Relaxed structures from a DFT study of a Si dangling bond (backed by three O) near the interface of nitrided SiO2 on Si0.75Ge0.25(110) strained to Si

They can include metastable forms and reference structures, such as a clean host or a free molecule. Learned potentials proposed many of the starting structures, and made any amorphous part.

A reaction's end (Ge24H5N8O68Si131, net moment 1 μB), relaxed in r2SCAN:
236
Lattice="10.8886 0 0 0 11.5491 0 -0.7137 -0.4219 31.6983" pbc="T T T"
Si 1.345 7.774 0.51
Si 2.516 5.64 0.675
Si 7.762 1.773 0.866
Si 7.957 5.511 0.922
Si 6.684 7.49 0.898
Si 2.811 9.541 0.875
Si 6.546 11.344 0.922
Si 7.956 9.453 1.014
Si 1.237 11.347 0.984
Si 2.337 1.883 1.078
Si 6.51 3.696 1.141
Si 1.064 3.854 1.095
Ge 10.791 7.606 2.608
Si 9.312 1.78 2.716
Si 3.775 5.721 2.737
Si 9.312 5.696 2.825
Si 3.783 1.744 2.934
Si 10.591 3.756 2.947
Ge 5.303 7.535 2.858
Si 3.954 9.499 2.889
Si 9.341 9.511 2.891
Si 5.223 11.428 2.872
Si 10.713 11.415 2.885
Ge 5.098 3.742 2.996
Si 7.946 1.806 4.68
Si 2.494 5.675 4.719
Si 1.129 7.568 4.719
Si 1.14 3.757 4.8
Si 6.62 3.751 4.831
Si 7.981 5.681 4.783
Ge 2.516 9.494 4.798
Ge 7.967 9.502 4.841
Si 6.585 11.458 4.785
Ge 2.465 1.784 4.886
Si 6.599 7.553 4.851
Si 1.091 11.408 4.85
Ge 9.28 1.788 6.687
Si 3.883 5.657 6.659
Si 9.321 5.695 6.714
Si 10.681 7.599 6.69
Ge 3.908 1.813 6.833
Si 5.282 3.763 6.756
Ge 10.697 3.759 6.765
Si 5.232 7.581 6.755
Si 3.896 9.508 6.763
Si 9.312 9.494 6.807
Si 5.277 11.409 6.758
Si 10.657 11.396 6.766
Ge 2.522 5.663 8.64
Si 1.139 7.609 8.641
Si 7.943 1.799 8.682
Si 1.156 3.713 8.728
Si 6.597 3.718 8.687
Ge 7.956 5.673 8.672
Si 6.566 7.609 8.704
Si 2.539 9.488 8.687
Si 7.961 9.502 8.732
Ge 1.149 11.429 8.713
Si 6.61 11.42 8.702
Si 2.52 1.825 8.772
Si 9.305 1.796 10.616
Si -0.188 3.688 10.646
Ge 5.231 3.738 10.642
Si 3.882 5.694 10.6
Si -0.17 7.634 10.618
Si 5.234 7.596 10.64
Si 3.845 9.475 10.646
Si -0.221 -0.118 10.672
Ge 5.226 -0.129 10.675
Si 3.837 1.808 10.705
Ge 9.367 5.668 10.657
Si 9.321 9.513 10.658
Si 7.944 1.796 12.542
Ge 2.488 5.674 12.533
Si 1.169 -0.125 12.579
Si 1.146 3.693 12.577
Si 6.597 3.696 12.59
Ge 7.938 5.667 12.636
Si 1.123 7.634 12.588
Si 6.551 7.602 12.586
Si 2.529 9.516 12.595
Ge 7.966 9.512 12.643
Si 6.584 -0.094 12.659
Si 2.525 1.786 12.658
Ge 9.285 1.803 14.51
Si -0.237 3.748 14.466
Si 5.233 3.67 14.488
Ge 3.929 5.657 14.497
Si -0.217 7.598 14.537
Si 5.259 7.645 14.534
Si 3.899 9.558 14.525
Ge -0.174 -0.149 14.55
Si 5.29 -0.116 14.646
Si 3.865 1.766 14.622
Si 9.338 5.672 14.571
Si 9.315 9.494 14.628
Si 1.105 3.73 16.352
Si 6.537 3.696 16.405
Si 2.498 5.599 16.379
Ge 1.272 7.622 16.412
Si 6.664 7.666 16.424
Si 2.423 1.818 16.516
Ge 7.931 1.79 16.539
Ge 7.911 5.646 16.507
Si 2.584 9.596 16.463
Si 1.106 -0.13 16.562
Si 8.075 9.519 16.639
Si 6.587 -0.196 16.674
Si 3.921 5.648 18.19
Si 5.223 7.571 18.222
Si 5.213 3.725 18.308
Si -0.156 3.781 18.3
Si 9.434 5.707 18.323
Si 3.747 1.792 18.448
Si -0.013 7.514 18.378
Si -0.247 -0.067 18.539
Si 9.346 1.877 18.453
Si 3.803 9.388 18.467
Si 5.078 -0.099 18.557
Si 9.477 9.39 18.611
O 0.969 3.983 19.509
O 6.336 4.015 19.519
H 8.488 1.94 19.67
O 3.196 5.857 19.655
O 5.969 7.459 19.685
O 2.744 8.914 19.657
O 0.734 0.221 19.83
O 9.055 5.942 19.937
N 0.651 7.101 19.986
O 8.623 9.049 19.988
O 5.637 0.416 20.079
N 3.165 1.427 20.113
Si 1.669 1.052 20.847
Si 1.853 8.079 20.753
Si 4.624 1.297 21.047
Si 10.285 6.347 20.961
Si 1.058 3.918 21.134
Si 6.008 4.049 21.117
O 4.967 2.85 21.338
Si 3.448 5.691 21.25
Si 5.923 7.145 21.266
O 0.894 2.345 21.483
N 5.194 5.557 21.538
Si 8.548 8.472 21.51
O 1.111 9.25 21.606
O 2.521 4.424 21.661
N -0.215 4.885 21.806
O 7.427 7.333 21.753
O 7.349 3.58 21.915
N 2.822 7.17 21.914
O 9.842 7.581 21.928
O 2.019 0.124 22.11
O 5.14 8.309 22.089
O 8.307 9.773 22.414
O 4.677 0.652 22.521
O 8.252 0.918 22.55
Si 1.718 10.233 22.731
Si 7.812 2.441 23.003
Si 3.809 8.135 22.996
O 3.085 9.551 23.273
Si 10.022 4.51 23.372
Si 8.053 11.041 23.359
O 9.186 3.111 23.577
O 9.003 5.678 23.844
Si 5.515 0.77 23.902
O 6.476 2.123 23.932
O 0.668 10.439 23.907
O 6.543 11.06 23.959
O 0.491 4.48 24.27
O 4.236 7.568 24.457
O 9.062 10.877 24.602
O 6.755 6.855 24.718
O 4.416 0.687 25.099
Si -0.325 10.643 25.133
Si 8.18 6.185 25.159
Si 5.338 6.983 25.497
Si 0.931 5.199 25.641
O 0.801 6.835 25.6
O 9.06 7.363 25.847
O 4.834 5.522 25.915
O 0.064 0.428 25.968
O 2.397 4.653 26.059
O -0.173 9.332 26.081
Si -0.349 7.745 26.354
Si 4.14 -0.067 26.507
H 7.571 3.28 26.486
O 4.961 10.112 26.5
O -0.241 4.771 26.681
H 7.828 2.652 26.793
Si 3.835 4.691 26.841
O 5.559 7.742 26.924
O 2.611 11.075 26.917
O 4.636 3.292 27.052
Si -0.422 0.815 27.46
O 8.976 0.175 27.604
Si 5.625 9.189 27.636
O 4.737 0.812 27.716
O -0.426 2.393 27.715
O 7.148 9.696 27.845
O -0.26 7.453 27.945
Si -0.179 3.947 28.054
Si 4.839 2.295 28.316
O 3.592 5.333 28.315
Si 1.902 10.741 28.353
O 0.618 0.149 28.517
O 1.5 9.196 28.607
Si 8.21 10.671 28.563
O 1.279 4.182 28.687
O 9.622 4.554 29.084
O 4.817 9.232 29.07
O 6.185 2.283 29.214
Si 0.705 7.884 29.166
O 9.349 9.733 29.22
O 3.623 2.696 29.285
Si 2.331 5.227 29.338
O 1.778 6.727 29.462
O 2.969 11.061 29.545
O 7.445 -0.007 29.689
O 8.597 2.397 29.968
Si 7.262 1.527 30.189
Si 4.007 10.019 30.255
Si 9.136 3.839 30.448
H 2.693 0.976 30.73
N -0.101 8.033 30.696
Si 3.423 3.097 30.839
Si 9.675 9.347 30.752
N 2.646 4.647 30.922
O 8.088 4.802 31.214
O 4.982 10.901 31.191
O 3.131 9.074 31.251
N 2.611 1.731 31.404
O -0.508 3.49 31.394
H 5.071 7.107 31.408
O 8.284 8.938 31.44
O 4.871 3.34 31.492
O -0.57 10.666 31.456

A reaction's end (Ge24H5N8O68Si131, net moment 1 μB), relaxed in r2SCAN:
236
Lattice="10.8886 0 0 0 11.5491 0 -0.7137 -0.4219 31.6983" pbc="T T T"
Si 1.348 7.774 0.511
Si 2.521 5.641 0.674
Si 7.764 1.773 0.863
Si 7.959 5.511 0.921
Si 6.686 7.49 0.898
Si 2.813 9.542 0.876
Si 6.547 11.343 0.921
Si 7.958 9.452 1.014
Si 1.238 11.348 0.983
Si 2.339 1.885 1.074
Si 6.513 3.696 1.141
Si 1.068 3.856 1.093
Ge 10.793 7.606 2.608
Si 9.314 1.78 2.714
Si 3.778 5.721 2.737
Si 9.315 5.696 2.824
Si 3.784 1.744 2.932
Si 10.593 3.756 2.944
Ge 5.306 7.535 2.858
Si 3.956 9.499 2.889
Si 9.342 9.511 2.89
Si 5.225 11.428 2.871
Si 10.715 11.415 2.883
Ge 5.099 3.742 2.995
Si 7.948 1.806 4.678
Si 2.495 5.674 4.718
Si 1.131 7.568 4.719
Si 1.141 3.756 4.798
Si 6.621 3.751 4.83
Si 7.982 5.681 4.781
Ge 2.517 9.494 4.797
Ge 7.968 9.502 4.841
Si 1.092 11.407 4.849
Si 6.586 11.457 4.785
Ge 2.466 1.783 4.885
Si 6.601 7.552 4.85
Ge 9.281 1.787 6.686
Si 3.884 5.657 6.658
Si 9.322 5.694 6.713
Si 10.682 7.598 6.69
Ge 3.909 1.813 6.832
Si 5.283 3.762 6.756
Ge 10.698 3.758 6.764
Si 5.233 7.581 6.754
Si 3.897 9.507 6.762
Si 9.313 9.494 6.807
Si 5.278 11.409 6.757
Si 10.658 11.395 6.765
Ge 2.523 5.663 8.64
Si 1.14 7.609 8.64
Si 7.943 1.798 8.681
Si 1.156 3.712 8.728
Si 6.597 3.717 8.686
Ge 7.956 5.672 8.671
Si 6.567 7.608 8.703
Si 2.539 9.488 8.687
Si 7.961 9.502 8.731
Ge 1.15 11.428 8.713
Si 6.611 11.42 8.701
Si 2.521 1.824 8.771
Si 9.305 1.795 10.616
Si -0.188 3.687 10.645
Ge 5.231 3.737 10.641
Si 3.882 5.693 10.6
Si -0.17 7.633 10.617
Si 5.234 7.595 10.639
Si 3.845 9.474 10.645
Si -0.221 -0.119 10.672
Ge 5.226 -0.129 10.674
Si 3.836 1.808 10.705
Ge 9.367 5.667 10.656
Si 9.321 9.512 10.658
Si 7.944 1.795 12.542
Ge 2.488 5.673 12.533
Si 1.168 -0.126 12.579
Si 1.145 3.692 12.577
Si 6.596 3.695 12.59
Ge 7.937 5.666 12.636
Si 1.122 7.633 12.588
Si 6.551 7.601 12.585
Si 2.528 9.515 12.595
Ge 7.965 9.511 12.643
Si 6.583 -0.095 12.659
Si 2.525 1.785 12.658
Ge 9.284 1.802 14.51
Si -0.238 3.747 14.466
Si 5.232 3.669 14.488
Ge 3.928 5.656 14.497
Si -0.218 7.598 14.537
Si 5.258 7.645 14.532
Si 3.898 9.557 14.525
Ge -0.175 -0.15 14.55
Si 5.289 -0.117 14.647
Si 3.864 1.765 14.622
Si 9.337 5.671 14.571
Si 9.314 9.493 14.628
Si 1.104 3.729 16.353
Si 6.535 3.695 16.405
Si 2.496 5.599 16.379
Ge 1.271 7.621 16.412
Si 6.662 7.666 16.423
Si 2.422 1.817 16.517
Ge 7.93 1.79 16.539
Ge 7.909 5.645 16.507
Si 2.584 9.595 16.463
Si 1.105 -0.131 16.563
Si 8.074 9.518 16.639
Si 6.585 -0.197 16.675
Si 3.919 5.647 18.189
Si 5.221 7.569 18.22
Si 5.211 3.724 18.309
Si -0.159 3.782 18.3
Si 9.431 5.707 18.323
Si -0.015 7.514 18.378
Si -0.249 -0.068 18.54
Si 3.744 1.791 18.451
Si 9.345 1.877 18.453
Si 3.802 9.387 18.467
Si 5.076 -0.099 18.559
Si 9.475 9.39 18.611
O 0.965 3.985 19.51
O 6.334 4.015 19.521
H 8.486 1.94 19.67
O 3.194 5.857 19.654
O 5.971 7.455 19.681
O 2.74 8.914 19.656
O 0.731 0.221 19.831
O 9.052 5.942 19.937
N 0.648 7.101 19.986
O 8.621 9.049 19.988
O 5.633 0.415 20.082
N 3.161 1.427 20.115
Si 1.664 1.053 20.849
Si 1.85 8.079 20.752
Si 4.621 1.298 21.049
Si 10.281 6.348 20.962
Si 1.053 3.92 21.136
Si 6.005 4.05 21.118
Si 3.445 5.692 21.25
O 4.964 2.851 21.339
Si 5.921 7.145 21.263
O 0.889 2.346 21.484
N 5.191 5.558 21.538
Si 8.545 8.471 21.51
O 1.108 9.251 21.605
O 2.517 4.426 21.662
N -0.221 4.886 21.808
O 7.424 7.332 21.752
O 7.345 3.582 21.919
N 2.82 7.172 21.913
O 9.839 7.581 21.93
O 2.01 0.127 22.115
O 5.137 8.312 22.08
O 8.301 9.772 22.412
O 4.673 0.656 22.524
O 8.244 0.918 22.546
Si 1.714 10.232 22.732
Si 7.81 2.44 23.004
Si 3.808 8.138 22.991
O 3.085 9.555 23.268
Si 10.017 4.51 23.375
Si 8.047 11.041 23.356
O 9.184 3.107 23.578
Si 5.513 0.771 23.905
O 6.476 2.123 23.938
O 8.996 5.667 23.858
O 0.666 10.428 23.911
O 6.539 11.06 23.959
O 0.49 4.478 24.268
O 4.239 7.574 24.452
O 9.059 10.88 24.597
O 6.759 6.856 24.721
O 4.415 0.69 25.103
Si -0.331 10.635 25.133
Si 8.17 6.176 25.16
Si 5.341 6.987 25.491
Si 0.934 5.197 25.638
O 0.8 6.833 25.598
O 4.833 5.527 25.909
O 9.055 7.321 25.875
O 0.063 0.418 25.969
O 2.4 4.651 26.055
H 7.889 5.053 26.065
O -0.196 9.32 26.077
Si -0.357 7.733 26.358
Si 4.14 -0.064 26.511
O 4.961 10.114 26.501
H 7.65 2.673 26.588
O -0.234 4.77 26.681
Si 3.839 4.693 26.836
O 5.559 7.743 26.921
O 2.611 11.079 26.92
O 4.646 3.296 27.048
Si -0.426 0.813 27.458
O 8.976 0.169 27.603
Si 5.624 9.188 27.635
O 4.741 0.815 27.718
O -0.432 2.394 27.705
O 7.147 9.693 27.847
O -0.254 7.449 27.949
Si -0.177 3.945 28.052
Si 4.847 2.299 28.313
O 3.592 5.332 28.31
Si 1.901 10.745 28.355
O 0.617 0.154 28.517
O 1.498 9.199 28.607
Si 8.209 10.668 28.563
O 1.279 4.179 28.69
O 9.619 4.551 29.079
O 4.815 9.231 29.069
O 6.198 2.291 29.203
Si 0.709 7.885 29.167
O 9.349 9.73 29.221
O 3.632 2.699 29.284
Si 2.333 5.226 29.337
O 1.784 6.728 29.463
O 2.969 11.063 29.547
O 7.445 -0.008 29.688
O 8.607 2.392 29.974
Si 7.267 1.527 30.186
Si 4.007 10.019 30.255
Si 9.139 3.839 30.447
H 2.699 0.976 30.728
N -0.097 8.032 30.697
Si 3.428 3.098 30.837
Si 9.678 9.345 30.752
N 2.651 4.648 30.921
O 8.087 4.799 31.211
O 4.983 10.9 31.19
O 3.132 9.074 31.251
N 2.615 1.732 31.402
O -0.501 3.501 31.391
H 5.073 7.107 31.407
O 8.287 8.936 31.442
O 4.877 3.339 31.49
O -0.568 10.665 31.455

A reaction's end (Ge24H5N8O68Si131, net moment 1 μB), relaxed in HSE06:
236
Lattice="10.8886 0 0 0 11.5491 0 -0.7137 -0.4219 31.6983" pbc="T T T"
Si 1.35 7.778 0.524
Si 2.512 5.644 0.688
Si 7.75 1.769 0.878
Si 7.959 5.511 0.932
Si 6.694 7.491 0.916
Si 2.815 9.543 0.892
Si 6.546 11.333 0.94
Si 7.965 9.45 1.04
Si 1.244 11.35 1.008
Si 2.34 1.889 1.084
Si 1.062 3.857 1.106
Si 6.508 3.697 1.157
Ge 10.796 7.606 2.62
Si 9.308 1.78 2.722
Si 3.773 5.724 2.746
Si 9.314 5.696 2.834
Si 3.786 1.746 2.938
Ge 5.307 7.533 2.87
Si 3.959 9.498 2.903
Si 9.349 9.512 2.91
Si 5.222 11.428 2.885
Si 10.713 11.419 2.899
Ge 5.097 3.747 3.014
Si 10.589 3.755 2.957
Si 7.946 1.807 4.684
Si 2.495 5.675 4.726
Si 1.131 7.566 4.73
Si 1.142 3.758 4.805
Si 6.626 3.753 4.842
Si 7.985 5.682 4.79
Ge 2.515 9.495 4.807
Si 6.585 11.459 4.793
Ge 2.466 1.784 4.891
Si 6.602 7.55 4.863
Ge 7.967 9.503 4.853
Si 1.09 11.409 4.86
Ge 9.28 1.786 6.689
Si 3.886 5.657 6.66
Si 9.324 5.697 6.717
Si 10.682 7.6 6.696
Ge 3.912 1.815 6.837
Si 5.286 3.765 6.763
Ge 10.699 3.759 6.77
Si 5.232 7.581 6.762
Si 3.9 9.508 6.768
Si 9.314 9.494 6.816
Si 5.28 11.409 6.764
Si 10.657 11.394 6.773
Ge 2.523 5.664 8.64
Si 1.141 7.611 8.642
Si 7.943 1.798 8.683
Si 1.158 3.712 8.732
Si 6.599 3.717 8.69
Ge 7.957 5.674 8.674
Si 6.567 7.611 8.707
Si 2.542 9.487 8.689
Si 7.962 9.503 8.736
Ge 1.153 11.429 8.717
Si 6.613 11.42 8.704
Si 2.522 1.826 8.774
Si 9.306 1.795 10.613
Si -0.186 3.685 10.647
Ge 5.231 3.738 10.643
Si 3.883 5.697 10.598
Si -0.167 7.637 10.616
Si 5.235 7.597 10.64
Si 3.845 9.472 10.645
Si -0.221 -0.118 10.673
Ge 5.224 -0.129 10.674
Si 3.835 1.809 10.706
Ge 9.371 5.669 10.657
Si 9.323 9.513 10.658
Si 7.945 1.796 12.534
Ge 2.486 5.676 12.528
Si 1.171 -0.125 12.574
Si 1.147 3.691 12.575
Si 6.599 3.694 12.587
Ge 7.939 5.667 12.635
Si 1.121 7.637 12.585
Si 6.551 7.602 12.582
Si 2.529 9.516 12.591
Ge 7.965 9.513 12.639
Si 6.585 -0.092 12.656
Si 2.525 1.785 12.656
Ge -0.172 -0.15 14.544
Ge 9.285 1.804 14.5
Si -0.235 3.748 14.461
Si 5.234 3.668 14.481
Ge 3.932 5.657 14.489
Si -0.219 7.599 14.531
Si 5.26 7.649 14.527
Si 3.9 9.56 14.515
Si 5.291 -0.116 14.64
Si 3.867 1.765 14.615
Si 9.341 5.672 14.567
Si 9.314 9.494 14.623
Si 1.11 3.728 16.346
Si 6.535 3.695 16.398
Si 2.497 5.598 16.368
Ge 1.275 7.624 16.401
Si 6.665 7.669 16.413
Si 2.585 9.6 16.449
Si 2.426 1.818 16.504
Ge 7.927 1.788 16.524
Ge 7.91 5.647 16.499
Si 1.111 -0.128 16.554
Si 8.074 9.521 16.629
Si 6.582 -0.199 16.666
Si 3.921 5.646 18.176
Si 5.217 7.57 18.204
Si 5.207 3.719 18.296
Si -0.158 3.783 18.287
Si 9.443 5.712 18.31
Si 3.744 1.787 18.439
Si 9.347 1.878 18.431
Si -0.009 7.52 18.37
Si 3.8 9.387 18.45
Si -0.244 -0.06 18.525
Si 5.071 -0.102 18.548
Si 9.48 9.396 18.593
O 0.948 3.983 19.509
O 6.327 4.007 19.505
O 3.197 5.858 19.638
O 2.742 8.914 19.637
H 8.495 1.936 19.65
O 5.956 7.462 19.666
O 0.721 0.241 19.821
O 9.07 5.937 19.922
N 0.653 7.108 19.975
O 8.625 9.06 19.966
O 5.624 0.408 20.068
N 3.16 1.42 20.098
Si 1.86 8.082 20.738
Si 1.664 1.058 20.838
Si 10.288 6.354 20.949
Si 4.617 1.294 21.035
Si 1.054 3.927 21.131
Si 5.998 4.043 21.099
Si 3.449 5.696 21.231
Si 5.92 7.143 21.243
O 4.954 2.849 21.314
O 0.905 2.354 21.481
N 5.193 5.556 21.515
Si 8.544 8.479 21.484
O 2.516 4.438 21.647
O 1.122 9.249 21.597
O 7.425 7.34 21.72
N -0.212 4.898 21.808
O 7.332 3.571 21.9
N 2.832 7.176 21.895
O 9.835 7.59 21.905
O 2.012 0.125 22.096
O 5.146 8.303 22.073
O 8.298 9.781 22.384
O 4.68 0.662 22.513
O 8.254 0.925 22.537
Si 1.726 10.232 22.719
Si 7.808 2.443 22.99
Si 3.817 8.137 22.978
O 3.096 9.554 23.248
Si 8.058 11.045 23.335
Si 10.016 4.519 23.369
O 9.175 3.124 23.557
O 8.999 5.683 23.849
Si 5.521 0.77 23.892
O 6.479 2.121 23.923
O 0.69 10.432 23.906
O 6.553 11.066 23.941
O 0.476 4.479 24.276
O 4.246 7.585 24.442
O 9.078 10.872 24.566
O 6.751 6.844 24.737
O 4.43 0.678 25.095
Si -0.32 10.628 25.117
Si 8.173 6.169 25.168
Si 5.33 6.997 25.497
O 0.79 6.813 25.625
Si 0.919 5.18 25.654
O 4.798 5.55 25.919
O 9.052 7.332 25.874
O 0.062 0.405 25.966
O 2.385 4.636 26.068
O -0.186 9.31 26.053
Si -0.359 7.732 26.364
Si 4.153 -0.056 26.512
H 7.527 3.227 26.461
O 5.008 10.148 26.534
H 7.821 2.607 26.749
O -0.244 4.74 26.693
Si 3.819 4.708 26.851
O 5.548 7.76 26.92
O 2.634 11.05 26.92
O 4.651 3.332 27.074
Si -0.413 0.791 27.46
O 8.99 0.148 27.611
O 4.709 0.855 27.71
O -0.424 2.367 27.726
Si 5.637 9.19 27.657
O 7.162 9.671 27.887
O -0.269 7.472 27.958
Si -0.183 3.92 28.066
Si 4.838 2.323 28.327
O 3.561 5.351 28.319
Si 1.922 10.725 28.354
O 0.639 0.133 28.505
O 1.511 9.185 28.617
Si 8.218 10.664 28.584
O 1.269 4.167 28.706
O 9.616 4.532 29.09
O 4.82 9.221 29.085
O 6.18 2.283 29.226
Si 0.698 7.888 29.18
O 3.628 2.726 29.3
O 9.355 9.741 29.256
Si 2.313 5.221 29.351
O 1.746 6.712 29.481
O 2.981 11.049 29.55
O 7.449 0.003 29.689
O 8.586 2.4 30.004
Si 7.253 1.528 30.202
Si 4.011 10.008 30.268
Si 9.132 3.842 30.465
H 2.686 0.985 30.729
N -0.095 8.039 30.717
Si 9.683 9.351 30.782
Si 3.419 3.107 30.854
N 2.639 4.653 30.937
O 8.088 4.812 31.224
O 4.99 10.877 31.208
O 3.128 9.076 31.267
N 2.605 1.737 31.406
O -0.516 3.502 31.414
H 5.089 7.117 31.422
O 4.86 3.343 31.519
O 8.296 8.94 31.472
O -0.561 10.665 31.486

A reaction's end (Ge24H5N8O68Si131, net moment 1 μB), relaxed in HSE06:
236
Lattice="10.8886 0 0 0 11.5491 0 -0.7137 -0.4219 31.6983" pbc="T T T"
Si 1.353 7.777 0.525
Si 2.516 5.643 0.688
Si 7.753 1.768 0.876
Si 7.961 5.509 0.93
Si 6.696 7.49 0.916
Si 2.817 9.542 0.893
Si 6.548 11.332 0.94
Si 7.967 9.449 1.041
Si 1.246 11.349 1.008
Si 2.342 1.889 1.082
Si 1.065 3.857 1.106
Si 6.512 3.696 1.158
Ge 10.798 7.605 2.62
Si 9.311 1.78 2.721
Si 3.775 5.723 2.746
Si 9.316 5.695 2.833
Si 3.788 1.745 2.937
Ge 5.309 7.533 2.87
Si 3.961 9.497 2.904
Si 9.351 9.511 2.911
Si 5.224 11.428 2.885
Si 10.715 11.419 2.898
Ge 5.099 3.746 3.014
Si 10.591 3.755 2.956
Si 7.948 1.807 4.683
Si 2.496 5.675 4.726
Si 1.132 7.566 4.73
Si 1.143 3.757 4.804
Si 6.628 3.753 4.842
Si 7.986 5.682 4.789
Ge 2.517 9.494 4.807
Si 6.586 11.459 4.793
Ge 2.467 1.784 4.89
Si 6.604 7.55 4.863
Ge 7.968 9.502 4.853
Si 1.091 11.408 4.86
Ge 9.281 1.786 6.689
Si 3.887 5.656 6.66
Si 9.325 5.697 6.717
Si 10.682 7.599 6.696
Ge 3.913 1.814 6.837
Si 5.287 3.765 6.762
Ge 10.7 3.759 6.769
Si 5.233 7.58 6.762
Si 3.901 9.507 6.768
Si 9.315 9.494 6.816
Si 5.281 11.409 6.763
Si 10.658 11.394 6.772
Ge 2.523 5.664 8.639
Si 1.141 7.611 8.642
Si 7.943 1.798 8.682
Si 1.158 3.712 8.732
Si 6.599 3.717 8.69
Ge 7.957 5.674 8.673
Si 6.567 7.611 8.707
Si 2.542 9.487 8.688
Si 7.962 9.503 8.736
Ge 1.153 11.429 8.717
Si 6.613 11.42 8.704
Si 2.522 1.826 8.774
Si 9.306 1.795 10.613
Si -0.187 3.685 10.646
Ge 5.23 3.738 10.642
Si 3.883 5.697 10.598
Si -0.167 7.637 10.616
Si 5.235 7.596 10.639
Si 3.845 9.472 10.645
Si -0.221 -0.118 10.672
Ge 5.224 -0.129 10.674
Si 3.835 1.809 10.706
Ge 9.371 5.668 10.656
Si 9.322 9.513 10.658
Si 7.944 1.796 12.533
Ge 2.485 5.676 12.528
Si 1.17 -0.125 12.574
Si 1.146 3.691 12.575
Si 6.598 3.694 12.587
Ge 7.938 5.667 12.634
Si 1.12 7.637 12.585
Si 6.551 7.602 12.582
Si 2.528 9.516 12.59
Ge 7.965 9.513 12.639
Si 6.584 -0.092 12.656
Si 2.525 1.785 12.656
Ge -0.173 -0.151 14.544
Ge 9.284 1.803 14.5
Si -0.236 3.748 14.461
Si 5.233 3.668 14.481
Ge 3.93 5.657 14.488
Si -0.221 7.599 14.531
Si 5.258 7.649 14.526
Si 3.899 9.56 14.515
Si 5.29 -0.116 14.64
Si 3.865 1.765 14.615
Si 9.339 5.672 14.567
Si 9.312 9.494 14.623
Si 1.107 3.728 16.346
Si 6.533 3.695 16.398
Si 2.496 5.598 16.367
Ge 1.274 7.623 16.401
Si 6.663 7.669 16.412
Si 2.584 9.599 16.449
Si 2.424 1.817 16.504
Ge 7.925 1.788 16.524
Ge 7.907 5.647 16.498
Si 1.109 -0.129 16.554
Si 8.072 9.521 16.629
Si 6.58 -0.199 16.666
Si 3.918 5.645 18.175
Si 5.215 7.569 18.202
Si 5.205 3.718 18.297
Si -0.161 3.783 18.288
Si 9.439 5.712 18.309
Si 3.741 1.786 18.441
Si 9.344 1.877 18.431
Si -0.011 7.519 18.37
Si 3.798 9.386 18.45
Si -0.247 -0.061 18.525
Si 5.068 -0.102 18.549
Si 9.478 9.395 18.593
O 0.943 3.985 19.51
O 6.324 4.006 19.505
H 8.492 1.936 19.649
O 3.194 5.857 19.637
O 2.738 8.914 19.636
O 5.956 7.459 19.663
O 0.718 0.241 19.821
O 9.066 5.938 19.922
N 0.65 7.107 19.976
O 8.623 9.059 19.966
O 5.62 0.408 20.069
N 3.156 1.419 20.099
Si 1.857 8.082 20.738
Si 1.66 1.058 20.84
Si 10.284 6.354 20.95
Si 4.613 1.294 21.035
Si 1.049 3.928 21.133
Si 5.995 4.044 21.099
Si 3.445 5.696 21.23
Si 5.918 7.142 21.24
O 4.951 2.849 21.314
O 0.901 2.355 21.481
N 5.19 5.556 21.514
Si 8.54 8.479 21.484
O 2.511 4.439 21.648
O 1.119 9.25 21.595
O 7.422 7.338 21.719
N -0.218 4.899 21.81
O 7.328 3.572 21.902
N 2.829 7.176 21.894
O 9.832 7.59 21.907
O 2.005 0.126 22.099
O 5.143 8.305 22.066
O 8.293 9.781 22.382
O 4.676 0.664 22.514
O 8.247 0.925 22.533
Si 1.722 10.232 22.719
Si 7.805 2.442 22.989
Si 3.816 8.139 22.974
O 3.095 9.556 23.243
Si 8.053 11.045 23.333
Si 10.01 4.52 23.372
O 9.173 3.12 23.558
Si 5.518 0.77 23.893
O 6.479 2.121 23.927
O 8.989 5.672 23.859
O 0.688 10.423 23.909
O 6.549 11.065 23.941
O 0.473 4.479 24.276
O 4.246 7.588 24.437
O 9.075 10.875 24.562
O 6.754 6.851 24.739
O 4.428 0.679 25.096
Si -0.326 10.622 25.117
Si 8.164 6.168 25.166
Si 5.332 7.001 25.491
O 0.791 6.813 25.625
Si 0.923 5.179 25.652
O 4.799 5.555 25.914
O 9.051 7.302 25.893
O 0.061 0.397 25.966
O -0.203 9.301 26.05
O 2.391 4.634 26.063
H 7.886 5.038 26.062
Si -0.364 7.723 26.366
Si 4.153 -0.055 26.514
O 5.012 10.152 26.536
H 7.643 2.646 26.564
O -0.233 4.737 26.697
Si 3.824 4.71 26.847
O 5.545 7.762 26.917
O 2.635 11.049 26.921
O 4.661 3.337 27.073
Si -0.415 0.788 27.459
O 8.991 0.141 27.611
O 4.707 0.858 27.711
O -0.426 2.365 27.721
Si 5.637 9.19 27.657
O 7.163 9.665 27.89
O -0.266 7.47 27.961
Si -0.177 3.916 28.068
Si 4.843 2.326 28.326
O 3.562 5.351 28.315
Si 1.922 10.725 28.355
O 0.639 0.134 28.505
O 1.511 9.185 28.618
Si 8.219 10.66 28.585
O 1.273 4.16 28.711
O 9.618 4.528 29.088
O 4.819 9.221 29.085
O 6.189 2.286 29.219
Si 0.701 7.886 29.181
O 3.634 2.729 29.299
O 9.356 9.737 29.259
Si 2.317 5.219 29.351
O 1.748 6.71 29.482
O 2.981 11.049 29.552
O 7.45 0.001 29.689
O 8.592 2.397 30.005
Si 7.257 1.527 30.199
Si 4.012 10.007 30.269
Si 9.135 3.84 30.464
H 2.689 0.986 30.728
N -0.092 8.037 30.718
Si 9.685 9.348 30.784
Si 3.423 3.107 30.854
N 2.645 4.654 30.938
O 8.089 4.809 31.222
O 4.991 10.876 31.209
O 3.129 9.076 31.268
N 2.607 1.738 31.403
O -0.512 3.505 31.413
H 5.09 7.116 31.423
O 4.865 3.34 31.518
O 8.299 8.937 31.475
O -0.559 10.664 31.487
